Relaxed point defects in SnP2O6 (Pbca)

Each is one defect in a periodic cell, named by the atoms that it adds and removes. Nearby atoms may have rearranged, and its site needn't be the most stable one. Unless it was free, the lattice is the bulk crystal's, which may come from another functional.

S in place of one P atom (O96P31SSn16, charge +1), loosely relaxed in r2SCAN+rVV10:
144
Lattice="7.3286 -9.1096 0 -7.3286 -9.1096 0 0 0 -16.1622" pbc="T T T"
O 1.424 -12.223 -16.084
O 1.395 -3.164 -16.099
O 5.078 -10.553 -15.856
O -2.198 -10.493 -15.881
O -2.943 -7.646 -15.402
O 4.368 -7.611 -15.397
P -4.465 -7.191 -15.172
P 2.853 -7.16 -15.153
P -1.65 -15.896 -14.97
P -1.648 -6.804 -14.994
O -4.507 -5.696 -15.043
O 2.79 -5.667 -15.027
O -0.496 -7.756 -14.905
O -0.53 -16.877 -14.838
O -0.688 -12.152 -14.791
O -0.704 -3.088 -14.799
P 0.856 -2.742 -14.665
P 0.851 -11.848 -14.577
P -1.962 -11.215 -14.478
O -6.29 -10.375 -14.51
P 5.365 -11.285 -14.449
O 1.105 -10.393 -14.386
O 4.204 -12.187 -14.189
O -3.119 -12.12 -14.224
O -5.024 -7.987 -14.054
O 2.301 -7.965 -14.034
O -1.955 -14.988 -13.84
O -1.936 -5.922 -13.838
O 1.425 -12.838 -13.651
O 1.43 -3.642 -13.636
O -1.578 -10.188 -13.481
O 5.732 -10.244 -13.462
Sn -6.939 -8.829 -13.174
Sn 0.387 -8.756 -13.162
Sn 3.418 -13.897 -13.128
Sn 3.382 -4.696 -13.14
Sn -0.319 -13.751 -11.067
Sn -3.285 -9 -11.083
Sn 4.052 -9.006 -11.086
Sn -0.341 -4.669 -11.071
O -5.308 -10.336 -10.701
O 2.01 -10.324 -10.683
O 1.716 -14.911 -10.458
O -2.295 -12.751 -10.532
O 1.682 -5.844 -10.509
O -2.304 -3.656 -10.511
O -1.327 -8.152 -10.305
O 6.021 -8.146 -10.337
O 0.484 -12.201 -9.802
O 0.494 -3.114 -9.84
P 1.664 -11.299 -9.62
O -2.682 -10.406 -9.572
O 4.655 -10.41 -9.57
O -4.118 -7.705 -9.574
O 3.204 -7.702 -9.585
P 1.667 -2.206 -9.647
P -2.849 -11.891 -9.455
O -0.921 -14.926 -9.354
P 4.475 -11.894 -9.441
P -5.271 -6.771 -9.389
P 2.038 -6.782 -9.415
O -4.401 -12.237 -9.29
O 2.922 -12.228 -9.281
O -0.925 -5.826 -9.324
P -0.768 -16.416 -9.238
P -0.776 -7.316 -9.21
O 0.778 -16.772 -9.033
O 0.771 -7.68 -9.03
O -5.902 -10.517 -8.276
O 1.452 -10.504 -8.246
O -2.249 -12.367 -8.061
O 2.297 -5.937 -8.08
O 2.332 -15.073 -8.031
O -2.265 -3.253 -8.039
O 5.943 -7.791 -7.859
O -1.379 -7.804 -7.82
O -0.719 -10.642 -7.077
O -0.733 -1.528 -7.071
P 0.83 -10.989 -6.875
O 4.455 -6.061 -6.861
P 0.81 -1.898 -6.908
O -2.853 -6.094 -6.769
O 0.961 -3.388 -6.794
O 0.996 -12.477 -6.747
P -1.988 -11.546 -6.719
P 5.322 -11.535 -6.698
P 2.904 -6.404 -6.694
O 2.727 -7.887 -6.558
P -4.408 -6.443 -6.642
P -1.617 -16.093 -6.503
O -3.152 -10.626 -6.525
O 4.166 -10.604 -6.513
O -4.57 -7.931 -6.53
P -1.578 -7.005 -6.453
O -0.439 -15.189 -6.303
O -0.407 -6.09 -6.283
O -5.969 -10.185 -5.796
O 1.349 -10.141 -5.768
O 2.358 -14.702 -5.562
O -1.631 -12.496 -5.634
O 2.368 -5.537 -5.612
O -1.654 -3.372 -5.608
O -1.891 -7.971 -5.363
O 5.352 -7.948 -5.434
Sn 0.379 -13.66 -5.044
Sn -4.059 -9.364 -5.03
Sn 3.329 -9.27 -5.033
Sn 0.424 -4.535 -5.05
Sn -0.502 -9.207 -3.166
Sn -3.391 -13.45 -3.083
Sn -3.348 -4.375 -3.104
Sn 6.949 -9.341 -3.037
O -5.749 -7.956 -2.77
O 1.508 -7.947 -2.726
O -1.47 -14.543 -2.576
O -1.443 -5.234 -2.544
O 1.934 -3.175 -2.381
O 1.731 -12.029 -2.286
O 4.96 -10.239 -2.172
O -2.296 -10.142 -2.179
O -4.21 -6.031 -2.039
O 3.084 -6.033 -2.026
O -1.175 -7.668 -1.865
P -5.383 -6.923 -1.767
O 6.275 -7.805 -1.703
P 1.912 -6.908 -1.74
P -0.871 -15.434 -1.552
P -0.9 -6.225 -1.568
O 0.693 -15.085 -1.471
O 0.658 -5.953 -1.442
O 0.491 -1.314 -1.365
O 4.319 -12.495 -1.15
O -2.784 -12.449 -1.214
P 1.634 -2.274 -1.243
S 1.56 -11.237 -1.122
P -2.868 -10.959 -1.074
O 0.493 -10.29 -1.097
P 4.417 -11.009 -1.037
O -4.392 -10.526 -0.86
O 2.86 -10.45 -0.788
O -5.14 -7.646 -0.369
O 2.153 -7.624 -0.339
O -1.374 -15.004 -0.112
O -1.429 -5.875 -0.125

S in place of one P atom (O96P31SSn16, charge -1), loosely relaxed in r2SCAN+rVV10:
144
Lattice="7.3286 -9.1096 0 -7.3286 -9.1096 0 0 0 -16.1622" pbc="T T T"
O 2.233 -7.837 -16.006
O -5.177 -7.811 -15.858
O -1.546 -15.21 -15.756
O -1.515 -6.133 -15.733
O -0.718 -3.21 -15.357
O -0.72 -12.401 -15.26
S 0.92 -11.79 -15.233
O 0.709 -10.319 -15.062
P 0.795 -2.765 -15.085
P 5.29 -11.496 -14.981
O 4.166 -12.487 -14.898
P -1.996 -11.551 -14.895
O 0.848 -1.272 -14.912
O -3.164 -12.492 -14.785
O 4.305 -7.795 -14.673
O -3.075 -7.714 -14.573
P 2.743 -7.464 -14.553
P -1.767 -15.969 -14.373
P -4.632 -7.376 -14.439
O 2.5 -15.009 -14.259
P -1.777 -6.816 -14.326
O 2.551 -5.996 -14.336
O -0.595 -16.867 -14.144
O -0.645 -7.736 -14.024
O 1.333 -3.583 -13.97
O 1.369 -12.33 -13.915
O 5.55 -10.635 -13.799
O -1.757 -10.632 -13.745
O 2.158 -8.408 -13.569
O -5.206 -8.281 -13.409
O -2.119 -14.967 -13.336
O -2.114 -5.742 -13.349
Sn 3.333 -13.405 -13.101
Sn 3.264 -4.396 -13.091
Sn 0.176 -9.492 -13.046
Sn 0.179 -0.333 -13.049
Sn -0.37 -13.478 -11.177
Sn -3.334 -9.16 -11.144
Sn 4.063 -9.14 -11.134
Sn -0.379 -4.318 -11.132
O 1.688 -14.809 -10.799
O 1.628 -5.64 -10.727
O 2.06 -10.372 -10.641
O -1.328 -8.157 -10.606
O -5.364 -10.296 -10.492
O 5.982 -8.118 -10.479
O -2.31 -12.613 -10.352
O -2.324 -3.453 -10.331
O 3.159 -7.561 -9.999
O -4.111 -7.568 -9.918
O 0.512 -12.187 -9.682
P -5.286 -6.66 -9.724
P 2.017 -6.645 -9.703
O -1.02 -5.782 -9.701
O -0.927 -14.853 -9.644
O 0.464 -3.062 -9.574
P 1.663 -11.248 -9.509
P -0.804 -7.258 -9.546
O 0.793 -16.688 -9.356
P -0.765 -16.332 -9.45
O -2.748 -10.291 -9.387
O 0.749 -7.562 -9.353
P 1.631 -2.142 -9.406
P -2.878 -11.783 -9.262
O 4.596 -10.249 -9.335
P 4.466 -11.739 -9.216
O -4.422 -12.161 -9.086
O 2.918 -12.11 -9.024
O 2.273 -14.951 -8.375
O 1.34 -10.32 -8.255
O 2.318 -5.892 -8.339
O -1.411 -7.715 -8.155
O -5.925 -10.437 -8.054
O 6.034 -7.616 -8.019
O -2.281 -12.239 -7.87
O -2.242 -3.127 -7.854
O -2.908 -5.966 -7.186
O 4.457 -5.904 -7.099
O -0.805 -10.446 -7.011
P 2.947 -6.432 -6.963
P -4.46 -6.274 -6.97
O 2.934 -7.914 -6.947
P 0.76 -10.695 -6.823
O -4.651 -7.753 -6.778
P -1.645 -6.871 -6.815
O -0.729 -1.463 -6.789
P -1.543 -15.822 -6.699
O -0.437 -14.801 -6.673
O -0.474 -5.956 -6.658
O 1.013 -12.151 -6.591
P -2.024 -11.369 -6.55
P 0.824 -1.789 -6.642
O 1.032 -3.266 -6.496
P 5.325 -11.493 -6.449
O -3.212 -10.479 -6.356
O 4.166 -10.587 -6.219
O 2.352 -14.471 -5.926
O 1.237 -9.685 -5.855
O 2.299 -5.678 -5.852
O -1.996 -7.81 -5.725
O -5.942 -10.002 -5.601
O -1.613 -12.276 -5.455
O 5.567 -7.594 -5.544
O -1.63 -3.406 -5.445
Sn 0.427 -13.591 -5.111
Sn -3.999 -8.937 -5.066
Sn 0.394 -4.764 -5.064
Sn 3.185 -9.129 -4.936
O 2.428 -11.032 -3.839
Sn -0.298 -9.04 -2.961
Sn 7.064 -8.953 -2.983
Sn -3.288 -14.038 -2.942
Sn -3.46 -4.897 -2.84
O 2.061 -3.46 -2.685
P 1.937 -11.378 -2.454
O -2.209 -10.11 -2.471
O 5.135 -9.972 -2.52
O 1.702 -7.818 -2.285
O 2.014 -12.86 -2.172
O -5.589 -7.795 -2.178
O -1.373 -14.84 -2.066
O 0.611 -10.742 -2.053
O -1.435 -5.8 -2.049
O 0.546 -1.54 -1.885
O -2.493 -3.283 -1.788
P 1.712 -2.444 -1.664
O -2.644 -12.486 -1.63
P -2.799 -11.01 -1.451
P 4.55 -10.939 -1.549
O 3.002 -10.683 -1.403
O -4.35 -10.632 -1.345
O 3.111 -5.944 -1.248
O -0.854 -17.125 -1.082
P 1.982 -6.925 -1.136
O -4.155 -5.991 -1.062
O -0.86 -8.083 -1.047
P -5.331 -6.912 -1.018
P -0.82 -15.631 -0.94
P -0.847 -6.583 -0.944
O 0.685 -15.166 -0.664
O 0.673 -6.103 -0.72
O 1.497 -3.197 -0.268
O 5.07 -10.563 -0.086
O -2.257 -10.619 -0.019

S in place of one P atom (O96P31SSn16, atomic moments summing to 0.8 μB), loosely relaxed in r2SCAN+rVV10:
144
Lattice="7.3286 -9.1096 0 -7.3286 -9.1096 0 0 0 -16.1622" pbc="T T T"
O 2.314 -7.836 -16.094
O -5.088 -7.738 -15.99
O -1.495 -15.154 -15.804
O -1.434 -6.077 -15.762
O -0.693 -3.186 -15.357
O -0.692 -12.388 -15.254
S 0.949 -11.805 -15.245
O 0.76 -10.328 -15.104
P 0.82 -2.728 -15.109
P 5.322 -11.472 -14.959
O 4.196 -12.458 -14.87
P -1.96 -11.518 -14.897
O 0.862 -1.235 -14.949
O -3.139 -12.443 -14.79
O 4.364 -7.764 -14.732
O -3.015 -7.676 -14.66
P 2.798 -7.451 -14.629
P -4.575 -7.343 -14.546
P -1.721 -15.922 -14.424
P -1.726 -6.783 -14.364
O 2.588 -5.982 -14.426
O 2.554 -14.978 -14.348
O -0.54 -16.808 -14.192
O -0.595 -7.706 -14.065
O 1.373 -3.544 -14
O 1.383 -12.325 -13.914
O -1.709 -10.597 -13.752
O 5.589 -10.609 -13.782
O 2.208 -8.394 -13.65
O -5.157 -8.265 -13.538
O -2.094 -14.926 -13.389
O -2.082 -5.726 -13.378
Sn 3.346 -13.415 -13.118
Sn 0.224 -9.458 -13.089
Sn -7.088 -9.371 -13.097
Sn 3.281 -4.397 -13.138
Sn -0.395 -13.592 -11.111
Sn -3.359 -9.144 -11.09
Sn 4.011 -9.095 -11.117
Sn -0.369 -4.361 -11.131
O 1.613 -14.921 -10.682
O 1.618 -5.691 -10.675
O 2.006 -10.362 -10.592
O -5.37 -10.327 -10.496
O -1.383 -8.137 -10.531
O -2.339 -12.674 -10.356
O 5.923 -8.084 -10.446
O -2.326 -3.477 -10.368
O -4.192 -7.659 -9.753
O 3.122 -7.601 -9.832
O 0.489 -12.233 -9.673
P -5.366 -6.747 -9.584
P 1.967 -6.676 -9.623
O -1.033 -5.763 -9.634
O 0.447 -3.085 -9.576
O -0.969 -14.877 -9.458
P 1.634 -11.291 -9.498
P -0.857 -7.243 -9.47
O -2.742 -10.343 -9.392
O 4.57 -10.274 -9.378
P 1.619 -2.171 -9.412
P -0.843 -16.368 -9.349
P -2.893 -11.831 -9.27
P 4.446 -11.765 -9.266
O 0.695 -7.576 -9.264
O 0.699 -16.76 -9.192
O -4.439 -12.193 -9.079
O 2.907 -12.157 -9.065
O 2.227 -5.88 -8.254
O 2.181 -15.009 -8.245
O 1.327 -10.421 -8.191
O -5.937 -10.46 -8.057
O -1.475 -7.686 -8.079
O 5.867 -7.735 -7.964
O -2.293 -12.301 -7.878
O -2.264 -3.126 -7.882
O -2.996 -5.976 -7.051
O 4.348 -6.009 -6.966
O -0.824 -10.529 -6.947
P 2.796 -6.376 -6.864
P 0.727 -10.819 -6.783
O 2.668 -7.877 -6.818
P -4.54 -6.34 -6.849
O -0.776 -1.419 -6.846
O -4.682 -7.826 -6.69
P -1.718 -6.878 -6.721
P 0.774 -1.795 -6.665
P -1.735 -16.058 -6.597
O 0.967 -12.269 -6.518
P -2.065 -11.462 -6.538
P 5.279 -11.436 -6.519
O -0.563 -5.945 -6.541
O 0.908 -3.281 -6.522
O 4.099 -10.506 -6.391
O -0.567 -15.167 -6.341
O -3.241 -10.56 -6.348
O 2.239 -14.582 -5.779
O 1.226 -9.812 -5.8
O 2.201 -5.595 -5.756
O -2.044 -7.855 -5.654
O -6 -10.04 -5.596
O 5.188 -7.941 -5.558
O -1.68 -12.399 -5.458
O -1.752 -3.28 -5.431
Sn 3.16 -9.158 -5.168
Sn 0.332 -13.692 -4.974
Sn -4.025 -9.043 -5.021
Sn 0.265 -4.666 -4.996
O 2.796 -10.827 -3.905
Sn -3.255 -13.983 -2.963
Sn -0.3 -8.908 -3.014
Sn 7.116 -8.898 -2.975
Sn -3.282 -4.858 -2.921
O 2.116 -3.424 -2.703
P 2.103 -11.255 -2.61
O 2.111 -12.748 -2.547
O -2.126 -10.073 -2.482
O 5.191 -9.89 -2.487
O 1.776 -7.75 -2.379
O 0.752 -10.644 -2.342
O -5.54 -7.661 -2.294
O -1.331 -14.835 -2.123
O -1.336 -5.782 -2.079
O 0.626 -1.475 -1.923
O -2.388 -3.237 -1.82
O -2.572 -12.451 -1.658
P 1.773 -2.4 -1.683
P -2.725 -10.975 -1.466
P 4.63 -10.904 -1.55
O 3.059 -10.697 -1.427
O -4.279 -10.604 -1.36
O 3.188 -5.914 -1.288
P 2.061 -6.895 -1.197
O -4.118 -5.858 -1.168
O -0.749 -17.079 -1.082
O -0.772 -8.047 -1.053
P -5.277 -6.8 -1.116
P -0.758 -15.582 -0.975
P -0.757 -6.547 -0.952
O 0.762 -6.072 -0.751
O 0.738 -15.07 -0.724
O 1.517 -3.154 -0.299
O 5.091 -10.545 -0.071
O -2.191 -10.591 -0.032

S in place of one P atom (O96P31SSn16, charge +1), loosely relaxed in HSE06:
144
Lattice="7.3286 -9.1096 0 -7.3286 -9.1096 0 0 0 -16.1622" pbc="T T T"
O 4.989 -10.5 -16.154
O 2.316 -7.654 -16.11
O -5.035 -7.592 -16.12
O -1.535 -15.085 -15.866
O -1.482 -5.931 -15.688
O -0.714 -3.054 -15.302
O -0.708 -12.322 -15.212
S 0.904 -11.782 -15.183
O 0.748 -10.311 -15.073
P 0.797 -2.598 -15.077
P -1.963 -11.434 -14.872
P 5.297 -11.378 -14.861
O 0.837 -1.112 -14.922
O -3.157 -12.333 -14.786
O 4.206 -12.385 -14.71
O -3.028 -7.593 -14.708
O 4.343 -7.64 -14.719
P 2.78 -7.352 -14.624
P -4.576 -7.24 -14.65
P -1.749 -15.792 -14.459
O 2.557 -14.883 -14.444
P -1.77 -6.706 -14.328
O 2.545 -5.906 -14.345
O -0.571 -16.661 -14.197
O -0.634 -7.614 -14.046
O 1.352 -3.412 -13.976
O 1.319 -12.286 -13.856
O -1.719 -10.528 -13.72
O 5.579 -10.473 -13.727
O 2.201 -8.349 -13.704
O -5.181 -8.162 -13.668
O -2.106 -14.763 -13.458
O -2.158 -5.707 -13.298
Sn 3.266 -13.414 -13.071
Sn 0.23 -9.382 -13.101
Sn -7.077 -9.205 -13.102
Sn 3.266 -4.291 -13.142
Sn -0.26 -4.653 -11.197
Sn -0.374 -13.882 -11.1
Sn -3.336 -9.149 -11.084
Sn 4.041 -9.038 -11.1
O 2.07 -10.384 -10.684
O -5.315 -10.406 -10.585
O 1.73 -5.975 -10.605
O -2.247 -3.683 -10.574
O 1.647 -15.148 -10.542
O -2.296 -12.89 -10.402
O -1.379 -8.184 -10.39
O 5.943 -8.11 -10.269
O 0.549 -12.312 -9.929
O 0.508 -3.203 -9.776
P 1.698 -11.409 -9.691
O 4.68 -10.473 -9.592
O -4.195 -7.869 -9.555
P 1.66 -2.29 -9.55
P 4.512 -11.953 -9.506
O -2.658 -10.519 -9.544
O 3.135 -7.824 -9.512
P 1.988 -6.871 -9.467
O -0.925 -5.844 -9.499
P -2.854 -11.988 -9.374
P -5.337 -6.925 -9.414
O 2.966 -12.304 -9.335
P -0.836 -7.323 -9.321
P -0.8 -16.445 -9.157
O -0.881 -14.957 -9.226
O -4.405 -12.305 -9.208
O 0.697 -7.716 -9.089
O 0.711 -16.888 -8.966
O 1.395 -10.664 -8.302
O -5.938 -10.627 -8.178
O 2.243 -15.141 -8.114
O 2.19 -5.959 -8.147
O -2.245 -3.324 -8.096
O -2.298 -12.426 -7.953
O -1.482 -7.745 -7.943
O 5.871 -7.833 -7.786
O -0.763 -10.701 -7.05
O -0.811 -1.57 -7.031
P 0.748 -11.114 -6.948
O 4.272 -6.193 -6.832
O -2.992 -6.099 -6.831
P -2.032 -2.529 -6.757
P 0.746 -1.942 -6.81
O 0.899 -12.565 -6.694
O 4.071 -10.741 -6.653
P -4.535 -6.459 -6.698
P 2.701 -6.346 -6.729
P -2.045 -11.589 -6.629
O 2.369 -7.82 -6.551
O 0.823 -3.424 -6.647
O -4.7 -7.932 -6.536
P -1.729 -7.027 -6.55
O -3.181 -10.651 -6.437
P 5.475 -7.144 -6.431
O -0.568 -6.129 -6.287
O -0.749 -15.474 -5.861
O 1.351 -10.203 -5.909
O 2.203 -14.699 -5.658
O -6.06 -10.2 -5.727
O 2.201 -5.465 -5.67
Sn 3.166 -9.355 -5.596
O 4.895 -8.241 -5.551
O -1.795 -3.426 -5.621
O -1.668 -12.509 -5.537
O -2.083 -8.055 -5.548
Sn -4.054 -9.285 -4.992
Sn 0.367 -13.705 -4.86
Sn 0.222 -4.622 -4.944
O 2.875 -9.542 -3.704
O 2.452 -12.035 -3.472
Sn 7.112 -8.857 -2.998
Sn -0.332 -8.619 -2.987
Sn -3.142 -4.78 -2.969
Sn -3.314 -13.836 -2.943
P 2.232 -10.698 -2.852
O 2.126 -3.28 -2.665
O 0.824 -10.351 -2.475
O 5.341 -10.065 -2.445
O -2.106 -9.879 -2.417
O -5.581 -7.526 -2.392
O 1.681 -7.388 -2.357
O -1.379 -14.768 -2.18
O -1.32 -5.663 -2.013
O 0.711 -1.304 -1.898
O -2.5 -12.291 -1.733
O -2.523 -3.28 -1.618
P 1.811 -2.263 -1.634
P 4.632 -10.915 -1.467
O 3.083 -10.576 -1.505
P -2.679 -10.839 -1.446
O -4.229 -10.515 -1.295
O -4.252 -5.631 -1.325
P -5.326 -6.663 -1.22
O 3.136 -5.651 -1.203
O -0.797 -17.003 -1.149
P 2.018 -6.636 -1.132
P -0.813 -15.511 -1.032
O -0.754 -7.878 -0.967
O 0.678 -14.999 -0.788
P -0.758 -6.386 -0.847
O 0.723 -5.868 -0.596
O 1.485 -3.009 -0.272
O -2.142 -10.513 -0.007

S in place of one P atom (O96P31SSn16, charge -1), loosely relaxed in HSE06:
144
Lattice="7.3286 -9.1096 0 -7.3286 -9.1096 0 0 0 -16.1622" pbc="T T T"
O 2.239 -7.826 -16.017
O -5.159 -7.805 -15.877
O -1.534 -15.22 -15.767
O -1.502 -6.155 -15.749
O -0.719 -3.202 -15.351
O -0.71 -12.367 -15.258
S 0.906 -11.818 -15.211
P 0.79 -2.761 -15.097
P 5.29 -11.5 -14.974
O 0.734 -10.352 -15.033
O 4.18 -12.494 -14.867
P -1.997 -11.536 -14.894
O 0.84 -1.274 -14.924
O -3.138 -12.495 -14.762
O 4.305 -7.779 -14.686
O -3.066 -7.709 -14.586
P 2.749 -7.456 -14.569
P -4.617 -7.386 -14.458
P -1.768 -15.963 -14.384
O 2.559 -5.992 -14.354
O 2.513 -15.027 -14.261
P -1.77 -6.819 -14.34
O -0.61 -16.867 -14.141
O -0.651 -7.742 -14.025
O 1.338 -3.573 -13.988
O 1.339 -12.376 -13.909
O -1.759 -10.609 -13.76
O 5.553 -10.63 -13.806
O 2.169 -8.391 -13.581
O -2.114 -14.961 -13.352
O -5.189 -8.297 -13.439
O -2.101 -5.743 -13.369
Sn 3.339 -13.431 -13.101
Sn 0.191 -9.489 -13.052
Sn 3.264 -4.405 -13.101
Sn 0.183 -0.329 -13.065
Sn -0.374 -13.467 -11.167
Sn -3.34 -9.16 -11.124
Sn 4.066 -9.138 -11.118
Sn -0.381 -4.303 -11.111
O 1.686 -14.788 -10.783
O 1.621 -5.62 -10.72
O 2.072 -10.353 -10.619
O -1.33 -8.157 -10.598
O -5.364 -10.282 -10.458
O 5.985 -8.115 -10.466
O -2.316 -12.604 -10.328
O -2.331 -3.437 -10.302
O 3.138 -7.548 -10.032
O -4.127 -7.553 -9.932
O -0.926 -14.853 -9.656
O 0.537 -12.175 -9.698
P -5.291 -6.646 -9.721
P 2.008 -6.633 -9.71
O -1.027 -5.785 -9.717
O 0.481 -3.056 -9.567
P 1.671 -11.232 -9.497
P -0.807 -7.253 -9.548
O 0.791 -16.67 -9.36
P -0.761 -16.324 -9.449
O -2.746 -10.288 -9.377
O 0.742 -7.543 -9.364
P 1.637 -2.135 -9.382
O 4.601 -10.239 -9.317
P -2.878 -11.772 -9.243
P 4.466 -11.722 -9.191
O -4.416 -12.145 -9.07
O 2.923 -12.08 -9
O 2.278 -14.959 -8.367
O 2.322 -5.904 -8.343
O 1.319 -10.322 -8.245
O -1.405 -7.695 -8.153
O -5.927 -10.451 -8.026
O 6.046 -7.594 -8.018
O -2.286 -12.216 -7.85
O -2.243 -3.105 -7.831
O -2.911 -5.972 -7.177
O 4.45 -5.915 -7.102
O -0.804 -10.446 -6.977
P 2.946 -6.434 -6.969
P -4.459 -6.269 -6.964
O 2.929 -7.909 -6.939
P 0.755 -10.692 -6.813
O -4.657 -7.737 -6.751
P -1.648 -6.869 -6.813
P -1.547 -15.814 -6.702
O -0.459 -14.785 -6.664
O -0.714 -1.477 -6.749
O 1.002 -12.144 -6.582
O -0.489 -5.955 -6.637
P 0.836 -1.788 -6.612
P -2.023 -11.365 -6.529
P 5.342 -11.501 -6.423
O 1.05 -3.257 -6.449
O -3.198 -10.473 -6.32
O 4.198 -10.593 -6.165
O 2.355 -14.458 -5.932
O 2.306 -5.676 -5.863
O 1.246 -9.692 -5.848
O -1.996 -7.812 -5.73
O -5.931 -9.995 -5.582
O 5.576 -7.581 -5.548
O -1.619 -12.278 -5.442
O -1.619 -3.425 -5.436
Sn 0.422 -13.592 -5.115
Sn -3.99 -8.926 -5.054
Sn 0.403 -4.775 -5.057
Sn 3.189 -9.125 -4.924
O 2.436 -11.02 -3.834
Sn -3.285 -14.041 -2.955
Sn -0.303 -9.055 -2.97
Sn 7.046 -8.966 -2.996
Sn -3.464 -4.895 -2.853
O 2.051 -3.476 -2.693
P 1.942 -11.383 -2.466
O -2.22 -10.105 -2.466
O 5.13 -9.991 -2.509
O 1.703 -7.844 -2.292
O 2.004 -12.863 -2.222
O -5.598 -7.819 -2.187
O -1.369 -14.83 -2.067
O 0.617 -10.759 -2.079
O -1.435 -5.813 -2.06
O 0.554 -1.55 -1.924
O -2.503 -3.296 -1.795
O -2.648 -12.481 -1.658
P 1.706 -2.456 -1.681
P -2.81 -11.014 -1.461
P 4.543 -10.959 -1.547
O -4.357 -10.653 -1.367
O 2.999 -10.712 -1.412
O 3.092 -5.958 -1.287
P 1.977 -6.941 -1.155
O -0.877 -17.12 -1.114
O -0.867 -8.088 -1.074
O -4.178 -6.002 -1.11
P -0.823 -15.635 -0.954
P -5.339 -6.929 -1.039
P -0.847 -6.596 -0.961
O 0.668 -6.128 -0.751
O 0.68 -15.192 -0.686
O 1.476 -3.188 -0.284
O 5.048 -10.591 -0.084
O -2.283 -10.635 -0.025

S in place of one P atom (O96P31SSn16, atomic moments summing to 0.8 μB), loosely relaxed in HSE06:
144
Lattice="7.3286 -9.1096 0 -7.3286 -9.1096 0 0 0 -16.1622" pbc="T T T"
O 2.335 -7.82 -16.107
O -5.081 -7.726 -15.995
O -1.471 -15.16 -15.809
O -1.405 -6.092 -15.764
O -0.694 -3.168 -15.355
O -0.691 -12.363 -15.251
S 0.925 -11.816 -15.225
O 0.759 -10.348 -15.08
P 0.816 -2.723 -15.118
P 5.323 -11.466 -14.954
P -1.961 -11.506 -14.894
O 0.867 -1.236 -14.949
O 4.207 -12.454 -14.849
O -3.123 -12.439 -14.771
O -3.008 -7.661 -14.677
O 4.374 -7.742 -14.739
P 2.812 -7.444 -14.643
P -4.561 -7.343 -14.556
P -1.715 -15.909 -14.429
P -1.721 -6.781 -14.371
O 2.595 -5.984 -14.427
O 2.56 -14.988 -14.345
O -0.548 -16.796 -14.172
O -0.609 -7.709 -14.049
O 1.37 -3.543 -14.02
O 1.365 -12.348 -13.917
O -1.712 -10.581 -13.759
O 5.594 -10.597 -13.788
O 2.225 -8.391 -13.674
O -5.135 -8.27 -13.556
O -2.086 -14.908 -13.405
O -2.074 -5.72 -13.396
Sn 3.347 -13.428 -13.119
Sn 0.232 -9.46 -13.093
Sn -7.081 -9.367 -13.101
Sn 3.276 -4.403 -13.142
Sn -0.402 -13.588 -11.11
Sn -3.365 -9.14 -11.088
Sn 4.001 -9.096 -11.111
Sn -0.371 -4.372 -11.118
O 1.604 -14.899 -10.666
O 1.615 -5.687 -10.656
O 1.999 -10.345 -10.575
O -5.372 -10.315 -10.473
O -1.384 -8.145 -10.51
O 5.921 -8.094 -10.433
O -2.337 -3.481 -10.357
O -2.347 -12.666 -10.347
O -4.211 -7.644 -9.777
O 3.103 -7.6 -9.841
O 0.495 -12.221 -9.688
P -5.375 -6.735 -9.584
P 1.958 -6.677 -9.614
O -1.038 -5.777 -9.634
O 0.463 -3.084 -9.589
O -0.979 -14.886 -9.475
P 1.632 -11.283 -9.495
P -0.859 -7.248 -9.459
P -0.845 -16.369 -9.351
O -2.744 -10.342 -9.397
O 4.568 -10.282 -9.384
P 1.622 -2.17 -9.404
P -2.896 -11.823 -9.265
P 4.437 -11.765 -9.264
O 0.687 -7.569 -9.259
O 0.694 -16.745 -9.201
O -4.436 -12.18 -9.076
O 2.902 -12.146 -9.071
O 2.187 -15.024 -8.239
O 1.32 -10.438 -8.179
O 2.23 -5.899 -8.245
O -1.473 -7.681 -8.069
O -5.945 -10.484 -8.046
O 5.876 -7.721 -7.963
O -2.295 -12.283 -7.876
O -2.281 -3.117 -7.879
O -3.005 -6.003 -7.033
O 4.345 -6.026 -6.959
O -0.817 -10.542 -6.923
P 2.799 -6.378 -6.857
P 0.729 -10.824 -6.771
O 2.661 -7.871 -6.796
P -4.546 -6.349 -6.842
O -0.775 -1.437 -6.837
O -4.704 -7.825 -6.667
P -1.73 -6.897 -6.709
P 0.769 -1.81 -6.658
P 5.591 -6.954 -6.595
O 0.97 -12.263 -6.49
P -2.059 -11.468 -6.531
P 5.281 -11.445 -6.519
O -0.586 -5.967 -6.502
O 0.898 -3.289 -6.505
O 4.115 -10.509 -6.374
O -0.581 -15.175 -6.317
O -3.225 -10.568 -6.32
O 2.234 -14.583 -5.785
O 1.237 -9.815 -5.801
O 2.207 -5.59 -5.758
O -2.058 -7.883 -5.659
O -6.002 -10.059 -5.595
O 5.19 -7.949 -5.565
O -1.679 -12.415 -5.464
O -1.755 -3.292 -5.441
Sn 3.166 -9.155 -5.171
Sn 0.332 -13.702 -4.962
Sn -4.031 -9.049 -5.009
Sn 0.264 -4.675 -4.986
O 2.804 -10.792 -3.901
Sn -3.247 -13.975 -2.977
Sn -0.304 -8.9 -3.035
Sn 7.12 -8.896 -2.993
Sn -3.281 -4.856 -2.937
O 2.106 -3.436 -2.707
O 2.118 -12.734 -2.573
P 2.11 -11.236 -2.615
O -2.135 -10.063 -2.472
O 5.205 -9.899 -2.47
O 0.76 -10.629 -2.356
O 1.785 -7.755 -2.384
O -5.529 -7.671 -2.293
O -1.321 -14.82 -2.12
O -1.329 -5.771 -2.071
O 0.638 -1.48 -1.963
O -2.405 -3.233 -1.822
O -2.57 -12.438 -1.68
P 1.769 -2.408 -1.698
P -2.735 -10.972 -1.47
P 4.629 -10.904 -1.542
O 3.067 -10.693 -1.433
O -4.284 -10.62 -1.379
O 3.186 -5.912 -1.317
P 2.069 -6.897 -1.213
O -4.123 -5.857 -1.187
O -0.749 -17.066 -1.108
O -0.773 -8.04 -1.078
P -5.271 -6.804 -1.124
P -0.749 -15.576 -0.985
P -0.745 -6.547 -0.961
O 0.77 -6.085 -0.774
O 0.746 -15.079 -0.746
O 1.498 -3.139 -0.313
O 5.077 -10.553 -0.065
O -2.216 -10.601 -0.032
